Relaxed structures from a DFT study of AlMe3 adsorbed on amorphous SiO2 with 4.1 F per nm²

They can include metastable forms and reference structures, such as a clean host or a free molecule. Learned potentials proposed many of the starting structures, and made any amorphous part.

A slab (AlC3F6H15O54Si29), relaxed in r2SCAN+rVV10 with the first 34 atoms held:
108
Lattice="12.0481 0 0 -0.1842 12.0409 0 0 0 31" pbc="T T F"
H 6.495 8.504 5
H 1.397 2.37 5.221
H 5.891 4.253 5.189
H 11.44 11.547 5.236
O 0.269 11.591 5.618
O 0.771 2.226 5.933
O 8.161 3.645 6.092
H 10.633 4.226 6.212
Si 6.606 3.958 6.436
Si 6.571 8.685 6.449
Si 0.771 0.764 6.654
O 7.192 10.182 6.744
H 2.94 4.14 6.884
Si 9.444 3.98 7.027
O 5.941 2.668 7.147
O 7.549 7.546 7.092
O 5.076 8.57 7.086
O 2.237 0.405 7.21
O 6.488 5.182 7.481
O 9.145 0.083 7.704
O 11.695 0.874 7.784
O 9.067 5.368 7.81
O 3.884 10.753 7.875
O 9.703 2.679 7.951
Si 7.654 6.183 7.968
Si 7.948 10.878 8
Si 3.326 0.06 8.346
Si 10.2 1.178 8.301
Si 4.285 9.267 8.312
O 8.806 9.659 8.647
O 2.967 8.441 8.835
O 6.863 11.426 9.101
O 5.329 9.28 9.562
O 2.308 11.819 9.685
Si 3.013 4.298 8.33
O 3.005 5.892 8.476
O 4.47 1.165 8.659
Si 5.359 2.516 8.661
O 4.385 3.75 8.986
O 1.805 3.587 9.143
O 7.31 6.452 9.522
Si 2.846 7.027 9.582
O 6.538 2.622 9.783
O 10.348 1.094 9.901
Si 9.181 9.48 10.222
O 1.402 6.807 10.293
O 11.735 3.281 10.542
O 10.662 10.016 10.494
O 4.124 7.043 10.594
O 9.052 3.185 10.741
Si 1.305 3.315 10.663
O 9.005 7.962 10.741
Si 7.102 11.497 10.71
Si 10.462 2.366 10.905
Si 4.965 8.406 10.926
Si 7.62 2.444 10.971
Si 7.657 7.089 10.955
Si 1.998 0.291 11.132
O 7.963 0.87 11.051
O 8.144 10.347 11.099
O 1.956 1.923 11.21
O 0.311 11.815 11.337
O 6.404 7.958 11.518
O 1.699 4.582 11.625
O 5.851 11.368 11.734
Si 1.18 6.121 11.752
Si 11.414 10.606 11.795
O 3.997 9.277 11.877
O 7.97 5.933 12.042
O 0.235 9.351 12.327
O 2.732 11.618 12.257
O 10.724 1.831 12.395
O 11.71 6.108 12.359
O 7.132 2.818 12.473
H 4.847 4.952 12.694
O 1.924 7.185 12.743
O 10.367 11.251 12.869
Si 3.354 10.293 12.967
Si 1.136 8.487 13.361
Si 5.893 11.397 13.379
Si 10.278 0.706 13.454
F 9.25 4.216 13.516
Si 8.586 5.64 13.48
H 4.736 3.529 13.739
C 4.532 4.602 13.683
H 3.439 4.702 13.703
O 8.755 1.045 13.849
Si 7.397 1.922 13.812
O 6.2 0.854 13.935
Si 11.313 6.498 13.9
O 9.706 6.694 13.945
O 2.262 9.511 13.884
F 7.11 10.525 13.858
O 4.528 10.788 13.943
H 5.439 7.95 14.01
O 0.057 7.827 14.39
F 7.424 5.648 14.559
F 11.163 0.856 14.741
F 11.706 5.308 14.847
F 7.349 2.885 15.044
C 5.157 7.606 15.01
Al 5.252 5.655 15.177
H 4.142 7.973 15.193
H 5.803 8.13 15.721
H 5.514 3.771 16.934
C 5.496 4.863 16.943
H 6.426 5.199 17.413
H 4.689 5.168 17.618

A slab (AlC3F6H15O54Si29), relaxed in r2SCAN+rVV10 with the first 34 atoms held:
108
Lattice="12.0481 0 0 -0.1842 12.0409 0 0 0 31" pbc="T T F"
H 6.495 8.504 5
H 1.397 2.37 5.221
H 5.891 4.253 5.189
H 11.44 11.547 5.236
O 0.269 11.591 5.618
O 0.771 2.226 5.933
O 8.161 3.645 6.092
H 10.633 4.226 6.212
Si 6.606 3.958 6.436
Si 6.571 8.685 6.449
Si 0.771 0.764 6.654
O 7.192 10.182 6.744
H 2.94 4.14 6.884
Si 9.444 3.98 7.027
O 5.941 2.668 7.147
O 7.549 7.546 7.092
O 5.076 8.57 7.086
O 2.237 0.405 7.21
O 6.488 5.182 7.481
O 9.145 0.083 7.704
O 11.695 0.874 7.784
O 9.067 5.368 7.81
O 3.884 10.753 7.875
O 9.703 2.679 7.951
Si 7.654 6.183 7.968
Si 7.948 10.878 8
Si 3.326 0.06 8.346
Si 10.2 1.178 8.301
Si 4.285 9.267 8.312
O 8.806 9.659 8.647
O 2.967 8.441 8.835
O 6.863 11.426 9.101
O 5.329 9.28 9.562
O 2.308 11.819 9.685
Si 3.013 4.294 8.328
O 3.011 5.89 8.462
O 4.469 1.164 8.657
Si 5.358 2.514 8.659
O 4.382 3.747 8.987
O 1.804 3.587 9.146
O 7.306 6.455 9.518
Si 2.854 7.022 9.57
O 6.534 2.617 9.778
O 10.347 1.102 9.902
Si 9.177 9.479 10.226
O 1.408 6.798 10.275
O 11.726 3.294 10.535
O 10.652 10.022 10.527
O 4.131 7.032 10.582
O 9.034 3.19 10.748
Si 1.294 3.31 10.662
O 9.004 7.96 10.736
Si 7.098 11.496 10.71
Si 10.449 2.38 10.903
Si 4.973 8.395 10.92
Si 7.604 2.444 10.978
Si 7.662 7.078 10.957
Si 1.999 0.279 11.138
O 7.956 0.87 11.057
O 8.136 10.344 11.099
O 1.936 1.913 11.21
O 0.328 11.777 11.374
O 6.406 7.949 11.522
O 1.702 4.576 11.628
Si 1.177 6.115 11.73
O 5.844 11.359 11.731
Si 11.383 10.611 11.843
O 3.994 9.255 11.871
O 7.98 5.919 12.029
O 11.701 6.124 12.316
O 2.757 11.615 12.255
O 10.714 1.858 12.393
O 0.148 9.33 12.419
O 7.077 2.816 12.466
O 1.909 7.183 12.728
O 10.341 11.298 12.891
Si 3.362 10.279 12.957
Si 1.13 8.471 13.371
Si 5.898 11.384 13.376
Si 10.259 0.757 13.473
Si 8.515 5.661 13.516
F 9.145 4.217 13.587
Si 7.353 1.938 13.818
O 6.178 0.841 13.931
O 8.73 1.095 13.855
Si 11.289 6.415 13.869
O 9.708 6.674 13.918
O 2.264 9.494 13.865
F 7.128 10.53 13.85
O 4.548 10.734 13.94
O 0.083 7.728 14.429
F 7.346 5.787 14.538
F 11.143 0.961 14.748
F 11.714 5.181 14.734
F 7.25 2.898 15.046
H 10.572 10.259 15.542
H 0.228 10.716 15.467
C 11.527 10.195 16.074
Al -0.071 8.331 16.493
H 2.528 8.447 16.492
H 9.54 7.399 16.599
H 1.984 6.8 16.826
H 10.676 6.09 16.958
C 1.762 7.857 17.005
H 11.414 10.803 16.977
C 10.501 7.165 17.063
H 10.361 7.331 18.139
H 1.922 8.022 18.076

A slab (AlC3F6H15O54Si29), relaxed in r2SCAN+rVV10 with the first 34 atoms held:
108
Lattice="12.0481 0 0 -0.1842 12.0409 0 0 0 31" pbc="T T F"
H 6.495 8.504 5
H 1.397 2.37 5.221
H 5.891 4.253 5.189
H 11.44 11.547 5.236
O 0.269 11.591 5.618
O 0.771 2.226 5.933
O 8.161 3.645 6.092
H 10.633 4.226 6.212
Si 6.606 3.958 6.436
Si 6.571 8.685 6.449
Si 0.771 0.764 6.654
O 7.192 10.182 6.744
H 2.94 4.14 6.884
Si 9.444 3.98 7.027
O 5.941 2.668 7.147
O 7.549 7.546 7.092
O 5.076 8.57 7.086
O 2.237 0.405 7.21
O 6.488 5.182 7.481
O 9.145 0.083 7.704
O 11.695 0.874 7.784
O 9.067 5.368 7.81
O 3.884 10.753 7.875
O 9.703 2.679 7.951
Si 7.654 6.183 7.968
Si 7.948 10.878 8
Si 3.326 0.06 8.346
Si 10.2 1.178 8.301
Si 4.285 9.267 8.312
O 8.806 9.659 8.647
O 2.967 8.441 8.835
O 6.863 11.426 9.101
O 5.329 9.28 9.562
O 2.308 11.819 9.685
Si 3.013 4.299 8.331
O 3.01 5.893 8.479
O 4.471 1.164 8.659
Si 5.359 2.515 8.662
O 4.383 3.748 8.987
O 1.803 3.592 9.146
O 7.306 6.456 9.52
Si 2.846 7.028 9.585
O 6.537 2.623 9.785
O 10.349 1.096 9.901
Si 9.181 9.479 10.222
O 1.401 6.804 10.294
O 11.735 3.285 10.547
O 10.662 10.016 10.49
O 4.121 7.045 10.6
O 9.051 3.185 10.747
Si 1.304 3.317 10.666
O 9.002 7.962 10.742
Si 7.102 11.495 10.71
Si 10.462 2.367 10.908
Si 4.962 8.41 10.928
O 7.964 0.869 11.048
Si 7.619 2.442 10.974
Si 7.653 7.091 10.954
Si 1.998 0.293 11.132
O 8.146 10.348 11.099
O 1.955 1.924 11.209
O 0.312 11.814 11.335
O 6.401 7.961 11.521
O 1.703 4.582 11.631
O 5.853 11.365 11.736
Si 1.177 6.119 11.752
Si 11.416 10.603 11.791
O 3.983 9.291 11.859
O 7.967 5.928 12.033
O 0.235 9.347 12.32
O 2.73 11.625 12.263
O 10.726 1.828 12.396
O 11.705 6.105 12.356
O 7.127 2.81 12.477
O 1.918 7.182 12.746
H 4.818 4.461 12.93
O 10.371 11.246 12.868
Si 3.348 10.293 12.966
Si 1.132 8.486 13.361
Si 5.893 11.386 13.38
Si 10.28 0.7 13.452
F 9.248 4.209 13.508
Si 8.578 5.631 13.473
O 8.754 1.033 13.842
Si 7.396 1.911 13.814
H 4.514 7.541 13.759
O 6.202 0.841 13.944
H 3.397 4.402 13.945
Si 11.304 6.496 13.897
O 9.696 6.686 13.943
O 2.255 9.513 13.882
F 7.107 10.509 13.86
O 4.528 10.774 13.942
C 4.488 4.282 13.959
H 4.674 3.232 14.195
O 0.046 7.826 14.386
F 7.405 5.63 14.538
F 11.16 0.852 14.742
F 11.699 5.307 14.845
C 4.944 7.462 14.761
H 5.861 8.059 14.778
F 7.363 2.869 15.051
Al 5.222 5.579 15.237
H 4.247 7.958 15.445
C 5.653 5.088 17.075
H 6.102 4.095 17.157
H 6.335 5.8 17.549
H 4.747 5.075 17.691

A slab (AlC3F6H15O54Si29), relaxed in r2SCAN+rVV10 with the first 34 atoms held:
108
Lattice="12.0481 0 0 -0.1842 12.0409 0 0 0 31" pbc="T T F"
H 6.495 8.504 5
H 1.397 2.37 5.221
H 5.891 4.253 5.189
H 11.44 11.547 5.236
O 0.269 11.591 5.618
O 0.771 2.226 5.933
O 8.161 3.645 6.092
H 10.633 4.226 6.212
Si 6.606 3.958 6.436
Si 6.571 8.685 6.449
Si 0.771 0.764 6.654
O 7.192 10.182 6.744
H 2.94 4.14 6.884
Si 9.444 3.98 7.027
O 5.941 2.668 7.147
O 7.549 7.546 7.092
O 5.076 8.57 7.086
O 2.237 0.405 7.21
O 6.488 5.182 7.481
O 9.145 0.083 7.704
O 11.695 0.874 7.784
O 9.067 5.368 7.81
O 3.884 10.753 7.875
O 9.703 2.679 7.951
Si 7.654 6.183 7.968
Si 7.948 10.878 8
Si 3.326 0.06 8.346
Si 10.2 1.178 8.301
Si 4.285 9.267 8.312
O 8.806 9.659 8.647
O 2.967 8.441 8.835
O 6.863 11.426 9.101
O 5.329 9.28 9.562
O 2.308 11.819 9.685
Si 3.009 4.295 8.33
O 3 5.89 8.47
O 4.469 1.165 8.657
Si 5.357 2.515 8.659
O 4.38 3.748 8.987
O 1.801 3.589 9.15
O 7.313 6.453 9.521
Si 2.852 7.024 9.577
O 6.535 2.62 9.778
O 10.345 1.1 9.903
Si 9.178 9.479 10.224
O 1.409 6.811 10.293
O 11.727 3.283 10.548
O 10.658 10.019 10.504
O 4.132 7.031 10.584
Si 1.296 3.311 10.667
O 9.009 7.962 10.739
Si 7.097 11.496 10.71
O 9.037 3.185 10.755
Si 10.45 2.37 10.914
Si 4.977 8.394 10.919
Si 7.605 2.443 10.978
Si 7.67 7.077 10.961
Si 1.998 0.285 11.135
O 7.955 0.87 11.057
O 8.138 10.345 11.098
O 1.951 1.919 11.213
O 0.317 11.803 11.35
O 6.409 7.944 11.521
O 1.693 4.58 11.633
Si 1.164 6.118 11.74
O 5.836 11.365 11.722
Si 11.39 10.619 11.811
O 3.998 9.255 11.869
O 7.998 5.922 12.035
O 11.683 6.127 12.317
O 2.74 11.606 12.255
O 10.713 1.847 12.407
O 0.183 9.357 12.384
O 7.075 2.816 12.465
O 1.883 7.171 12.761
O 10.337 11.285 12.858
Si 3.359 10.275 12.954
Si 1.119 8.487 13.37
Si 5.888 11.389 13.368
Si 10.246 0.729 13.467
Si 8.519 5.634 13.521
F 9.15 4.189 13.572
O 8.722 1.08 13.85
Si 7.35 1.933 13.815
F 7.116 10.531 13.832
O 6.167 0.846 13.925
Si 11.295 6.431 13.875
O 2.276 9.479 13.865
O 4.539 10.742 13.936
O 9.708 6.631 13.968
O 0.024 7.794 14.411
F 7.339 5.739 14.533
H 9.468 9.461 14.507
F 11.124 0.871 14.758
F 11.78 5.227 14.75
F 7.258 2.888 15.048
C 9.537 9.397 15.596
H 0.653 10.892 15.634
H 8.714 8.754 15.921
H 9.319 10.405 15.97
Al 11.286 8.777 16.241
C 0.636 10.14 16.429
H 1.654 9.761 16.55
H 10.626 6.385 17.045
C 11.349 7.153 17.339
H 0.404 10.696 17.346
H 0.285 6.677 17.368
H 11.099 7.409 18.375

A slab (AlC3F6H15O54Si29), relaxed in r2SCAN+rVV10 with the first 34 atoms held:
108
Lattice="12.0481 0 0 -0.1842 12.0409 0 0 0 31" pbc="T T F"
H 6.495 8.504 5
H 1.397 2.37 5.221
H 5.891 4.253 5.189
H 11.44 11.547 5.236
O 0.269 11.591 5.618
O 0.771 2.226 5.933
O 8.161 3.645 6.092
H 10.633 4.226 6.212
Si 6.606 3.958 6.436
Si 6.571 8.685 6.449
Si 0.771 0.764 6.654
O 7.192 10.182 6.744
H 2.94 4.14 6.884
Si 9.444 3.98 7.027
O 5.941 2.668 7.147
O 7.549 7.546 7.092
O 5.076 8.57 7.086
O 2.237 0.405 7.21
O 6.488 5.182 7.481
O 9.145 0.083 7.704
O 11.695 0.874 7.784
O 9.067 5.368 7.81
O 3.884 10.753 7.875
O 9.703 2.679 7.951
Si 7.654 6.183 7.968
Si 7.948 10.878 8
Si 3.326 0.06 8.346
Si 10.2 1.178 8.301
Si 4.285 9.267 8.312
O 8.806 9.659 8.647
O 2.967 8.441 8.835
O 6.863 11.426 9.101
O 5.329 9.28 9.562
O 2.308 11.819 9.685
Si 2.938 4.281 8.341
O 2.962 5.878 8.478
Si 5.318 2.53 8.629
O 4.471 1.157 8.655
O 4.308 3.723 8.99
O 1.721 3.567 9.164
O 7.391 6.446 9.547
O 6.559 2.697 9.641
Si 2.873 7.02 9.591
O 10.278 1.084 9.913
Si 9.31 9.544 10.189
O 1.482 6.751 10.379
O 10.867 9.88 10.374
O 4.186 7.032 10.557
O 11.712 3.148 10.723
Si 1.283 3.237 10.702
O 9.007 3.244 10.736
Si 7.194 11.57 10.697
O 9.03 8.068 10.764
Si 7.524 2.595 10.913
Si 5.01 8.4 10.913
Si 10.346 2.318 10.971
Si 7.725 7.136 10.963
O 8.431 10.6 11.046
O 7.794 1.018 11.131
Si 2.03 0.234 11.161
O 1.974 1.862 11.231
O 0.367 11.711 11.444
O 6.456 8 11.494
O 1.756 4.475 11.662
Si 11.691 10.286 11.721
O 5.985 11.229 11.722
Si 1.301 6.025 11.821
O 0.78 9.132 11.949
O 4.058 9.242 11.895
O 6.806 3.185 12.237
O 8.085 6.1 12.156
O 2.848 11.613 12.258
O 11.837 6.064 12.435
O 10.309 1.738 12.477
O 2.144 6.991 12.842
Si 3.488 10.3 12.975
C 10.629 10.455 13.221
H 10.038 11.369 13.159
Si 1.412 8.398 13.259
Si 5.975 11.553 13.324
H 9.948 9.619 13.387
O 6.038 1.075 13.631
Si 6.815 2.486 13.702
Si 8.35 6.404 13.718
F 10.258 3.886 13.838
Si 9.913 2.338 13.937
Si 11.441 6.576 13.933
O 2.434 9.471 13.9
O 4.694 10.794 13.927
O 9.864 6.824 14.026
F 7.3 10.999 13.971
H 11.294 10.489 14.092
O 8.321 2.234 14.198
F 7.453 7.6 14.198
O 0.188 7.968 14.24
H 1.64 0.413 14.636
F 7.948 5.15 14.562
F 6.001 3.374 14.699
F 11.912 5.554 15.028
O 10.729 1.62 15.072
C 1.322 0.143 15.647
Al 11.445 0.262 15.838
H 1.541 11.196 15.876
H 1.814 0.855 16.319
H 9.141 10.992 16.325
C 10.082 11.155 16.858
H 10.526 10.179 17.062
H 9.822 11.599 17.824

A slab (AlC3F6H15O54Si29), relaxed in r2SCAN+rVV10 with the first 34 atoms held:
108
Lattice="12.0481 0 0 -0.1842 12.0409 0 0 0 31" pbc="T T F"
H 6.495 8.504 5
H 1.397 2.37 5.221
H 5.891 4.253 5.189
H 11.44 11.547 5.236
O 0.269 11.591 5.618
O 0.771 2.226 5.933
O 8.161 3.645 6.092
H 10.633 4.226 6.212
Si 6.606 3.958 6.436
Si 6.571 8.685 6.449
Si 0.771 0.764 6.654
O 7.192 10.182 6.744
H 2.94 4.14 6.884
Si 9.444 3.98 7.027
O 5.941 2.668 7.147
O 7.549 7.546 7.092
O 5.076 8.57 7.086
O 2.237 0.405 7.21
O 6.488 5.182 7.481
O 9.145 0.083 7.704
O 11.695 0.874 7.784
O 9.067 5.368 7.81
O 3.884 10.753 7.875
O 9.703 2.679 7.951
Si 7.654 6.183 7.968
Si 7.948 10.878 8
Si 3.326 0.06 8.346
Si 10.2 1.178 8.301
Si 4.285 9.267 8.312
O 8.806 9.659 8.647
O 2.967 8.441 8.835
O 6.863 11.426 9.101
O 5.329 9.28 9.562
O 2.308 11.819 9.685
Si 2.968 4.271 8.35
O 3.001 5.869 8.497
Si 5.35 2.507 8.64
O 4.481 1.146 8.654
O 4.337 3.703 9.005
O 1.731 3.59 9.171
O 7.325 6.461 9.526
O 6.624 2.613 9.626
Si 2.862 7.024 9.586
O 10.27 1.057 9.905
Si 9.209 9.514 10.22
O 1.435 6.795 10.326
O 10.736 9.923 10.459
O 4.145 7.05 10.592
O 11.71 3.125 10.738
Si 1.278 3.263 10.706
Si 7.117 11.555 10.71
O 8.988 8.012 10.766
O 9.042 3.169 10.862
Si 4.98 8.415 10.93
Si 10.384 2.235 11.023
Si 7.545 2.532 10.952
Si 7.665 7.109 10.955
Si 2.018 0.278 11.137
O 8.246 10.476 11.088
O 7.825 0.959 11.177
O 1.99 1.898 11.217
O 0.326 11.789 11.265
O 6.414 7.967 11.534
O 1.698 4.537 11.648
Si 11.582 10.467 11.718
O 5.842 11.34 11.695
Si 1.218 6.082 11.768
O 4.034 9.265 11.916
O 7.999 5.962 12.049
O 0.541 9.261 12.109
O 6.753 3.184 12.185
O 11.735 6.11 12.348
O 2.744 11.599 12.265
O 10.451 1.572 12.482
F 4.279 2.709 12.705
O 2 7.081 12.798
O 10.652 10.972 12.949
Si 3.413 10.309 12.988
Si 5.727 2.696 13.348
Si 1.268 8.454 13.314
Si 5.872 11.635 13.31
Si 8.561 5.706 13.509
Si 10.843 0.447 13.588
O 6.06 1.144 13.693
F 9.005 4.221 13.717
H 4.383 6.47 13.881
Si 11.351 6.549 13.872
O 9.742 6.697 13.945
O 2.359 9.478 13.916
O 4.598 10.868 13.93
F 7.179 10.989 13.907
F 0.311 0.734 13.996
O 0.071 7.916 14.293
O 5.827 3.628 14.605
F 7.376 5.962 14.567
H 8.737 0.704 14.8
F 11.774 5.406 14.866
C 4.443 6.403 14.971
C 9.787 0.608 15.067
H 3.433 6.167 15.321
H 4.682 7.402 15.349
Al 5.75 5.083 15.54
H 10.084 1.503 15.617
H 9.709 11.787 15.727
H 7.453 4.353 17.303
C 6.527 4.936 17.312
H 6.757 5.912 17.75
H 5.852 4.432 18.01

A slab (AlC3F6H15O54Si29), relaxed in r2SCAN+rVV10 with the first 34 atoms held:
108
Lattice="12.0481 0 0 -0.1842 12.0409 0 0 0 31" pbc="T T F"
H 6.495 8.504 5
H 1.397 2.37 5.221
H 5.891 4.253 5.189
H 11.44 11.547 5.236
O 0.269 11.591 5.618
O 0.771 2.226 5.933
O 8.161 3.645 6.092
H 10.633 4.226 6.212
Si 6.606 3.958 6.436
Si 6.571 8.685 6.449
Si 0.771 0.764 6.654
O 7.192 10.182 6.744
H 2.94 4.14 6.884
Si 9.444 3.98 7.027
O 5.941 2.668 7.147
O 7.549 7.546 7.092
O 5.076 8.57 7.086
O 2.237 0.405 7.21
O 6.488 5.182 7.481
O 9.145 0.083 7.704
O 11.695 0.874 7.784
O 9.067 5.368 7.81
O 3.884 10.753 7.875
O 9.703 2.679 7.951
Si 7.654 6.183 7.968
Si 7.948 10.878 8
Si 3.326 0.06 8.346
Si 10.2 1.178 8.301
Si 4.285 9.267 8.312
O 8.806 9.659 8.647
O 2.967 8.441 8.835
O 6.863 11.426 9.101
O 5.329 9.28 9.562
O 2.308 11.819 9.685
Si 2.946 4.285 8.341
O 2.981 5.882 8.478
Si 5.321 2.526 8.629
O 4.471 1.156 8.654
O 4.312 3.72 8.992
O 1.726 3.591 9.175
O 7.376 6.446 9.541
O 6.561 2.691 9.642
Si 2.885 7.022 9.59
O 10.272 1.072 9.913
Si 9.31 9.542 10.196
O 1.493 6.75 10.375
O 10.865 9.889 10.368
O 4.187 7.037 10.57
O 11.699 3.142 10.691
Si 1.266 3.237 10.698
O 9.007 3.231 10.747
Si 7.194 11.563 10.7
O 9.037 8.052 10.751
Si 7.523 2.584 10.915
Si 5.017 8.406 10.913
Si 10.345 2.302 10.972
Si 7.723 7.138 10.951
O 8.415 10.581 11.05
O 7.8 1.01 11.133
Si 2.013 0.236 11.157
O 1.965 1.868 11.226
O 0.346 11.726 11.429
O 6.464 8.01 11.49
O 1.687 4.477 11.687
Si 11.698 10.287 11.708
O 5.979 11.238 11.724
Si 1.253 6.031 11.804
O 0.853 9.162 11.856
O 4.064 9.252 11.889
O 8.049 6.079 12.136
O 6.8 3.171 12.238
O 2.83 11.618 12.26
O 11.767 6.149 12.361
O 10.347 1.752 12.494
O 2.06 6.971 12.883
Si 3.494 10.312 12.964
O 10.815 10.276 13.025
Si 1.416 8.438 13.188
Si 5.99 11.541 13.332
F 10.193 4.026 13.614
O 6.091 1.061 13.664
Si 6.833 2.488 13.71
Si 8.283 6.393 13.697
Si 11.352 6.652 13.845
Si 9.935 2.467 13.897
O 2.454 9.448 13.877
O 4.687 10.81 13.925
O 9.787 6.88 13.983
F 7.296 10.947 13.971
O 0.071 8.114 14.143
O 8.353 2.289 14.2
F 7.315 7.528 14.179
F 7.956 5.132 14.564
F 6.006 3.37 14.701
Al 11.087 9.881 14.715
F 11.896 5.683 14.953
H 1.034 11.568 14.957
H 11.993 1.959 15.117
C 10.923 1.915 15.321
H 8.663 9.148 15.286
H 10.67 0.888 15.586
C 0.469 10.887 15.601
C 9.586 9.347 15.826
H 1.201 10.226 16.073
H 10.708 2.547 16.185
H 9.813 8.466 16.434
H 0.04 11.49 16.407
H 9.374 10.154 16.536
